Relaxed structures from a DFT study of the reaction Si2H6* → SiH3SiH2* + H* on Mo(110) precovered with 10.7 O per nm²

They can include metastable forms and reference structures, such as a clean host or a free molecule. Learned potentials proposed many of the starting structures, and made any amorphous part.

A slab (Mo64O12), relaxed in rev-vdW-DF2 with the first 32 atoms held:
76
Lattice="10.9074 0 0 -3.6358 10.2836 0 0 0 25" pbc="T T F"
Mo 0 0 6
Mo 2.727 0 6
Mo 5.454 0 6
Mo 8.181 0 6
Mo -0.909 2.571 6
Mo 1.818 2.571 6
Mo 4.545 2.571 6
Mo 7.272 2.571 6
Mo -1.818 5.142 6
Mo 0.909 5.142 6
Mo 3.636 5.142 6
Mo 6.363 5.142 6
Mo -2.727 7.713 6
Mo 0 7.713 6
Mo 2.727 7.713 6
Mo 5.454 7.713 6
Mo 0.909 1.285 8.226
Mo 3.636 1.285 8.226
Mo 6.363 1.285 8.226
Mo 9.089 1.285 8.226
Mo 0 3.856 8.226
Mo 2.727 3.856 8.226
Mo 5.454 3.856 8.226
Mo 8.181 3.856 8.226
Mo -0.909 6.427 8.226
Mo 1.818 6.427 8.226
Mo 4.545 6.427 8.226
Mo 7.272 6.427 8.226
Mo -1.818 8.998 8.226
Mo 0.909 8.998 8.226
Mo 3.636 8.998 8.226
Mo 6.363 8.998 8.226
Mo 2.721 0.04 10.441
Mo 1.812 2.61 10.441
Mo 0.903 5.181 10.441
Mo -0.006 7.752 10.441
Mo -0.87 2.546 10.467
Mo 7.304 2.495 10.477
Mo 4.547 2.551 10.487
Mo -1.779 5.117 10.466
Mo 3.638 5.122 10.487
Mo 6.395 5.066 10.477
Mo 5.486 7.637 10.477
Mo -2.688 7.687 10.467
Mo 2.729 7.693 10.487
Mo 4.577 10.208 10.477
Mo -3.597 10.258 10.467
Mo 1.82 10.264 10.487
Mo 9.244 0.869 12.7
Mo 6.485 1.165 12.74
Mo 3.645 1.426 12.681
Mo 0.919 1.577 12.683
Mo 8.335 3.44 12.7
Mo 5.576 3.736 12.74
Mo 2.736 3.996 12.681
Mo 0.01 4.148 12.683
Mo 7.426 6.011 12.7
Mo 4.667 6.307 12.74
Mo 1.827 6.567 12.681
Mo -0.899 6.719 12.683
Mo 6.517 8.581 12.7
Mo 3.758 8.878 12.74
Mo 0.919 9.138 12.681
Mo -1.808 9.29 12.683
O -0.786 2.513 13.666
O -1.694 5.083 13.666
O -2.602 7.654 13.666
O -3.513 10.225 13.666
O 7.81 0.212 13.94
O 4.94 0.446 13.884
O 6.901 2.783 13.94
O 4.031 3.016 13.883
O 5.992 5.354 13.94
O 3.122 5.587 13.884
O 5.083 7.925 13.94
O 2.213 8.158 13.884
